Relaxed surfaces of SbAl2Te2Fr (P-4m2)

Miller indices refer to the conventional cell with roughly a = 4.4 Å, c = 10.8 Å. A slab's termination, or an adsorbate's site, needn't be the most stable one. Unless it was free, the lattice is the bulk crystal's, which may come from another functional.

A (001) slab (4 Al, 2 Fr, 2 Sb and 4 Te atoms), relaxed in r2SCAN+rVV10:
12
Lattice="6.1169 0 0 0 6.1169 0 0 0 27.8497" pbc="T T F"
Fr 0 0 8.752
Te 3.058 0 10.834
Te 0 3.058 10.834
Al 4.552 1.565 12.386
Al 1.565 4.552 12.386
Sb 0 0 13.871
Sb 3.058 3.058 13.979
Al 1.494 1.494 15.464
Al 4.623 4.623 15.464
Te 3.058 0 17.015
Te 0 3.058 17.015
Fr 3.058 3.058 19.097

A (001) slab (8 Al, 4 Fr, 4 Sb and 8 Te atoms), relaxed in r2SCAN+rVV10 with the first 14 atoms held:
24
Lattice="6.1169 0 0 0 6.1169 0 0 0 38.9995" pbc="T T F"
Sb 0 0 13.925
Sb 3.058 3.058 13.925
Al 1.529 1.529 15.464
Al 4.588 4.588 15.464
Te 3.058 0 17.016
Te 0 3.058 17.016
Fr 0 0 19.5
Fr 3.058 3.058 19.5
Te 3.058 0 21.983
Te 0 3.058 21.983
Al 4.588 1.529 23.536
Al 1.529 4.588 23.536
Sb 0 0 25.075
Sb 3.058 3.058 25.075
Fr 0 0 8.75
Te 3.058 0 10.835
Te 0 3.058 10.835
Al 4.575 1.542 12.386
Al 1.542 4.575 12.386
Al 1.517 1.517 26.613
Al 4.6 4.6 26.613
Te 3.058 0 28.164
Te 0 3.058 28.164
Fr 3.058 3.058 30.25
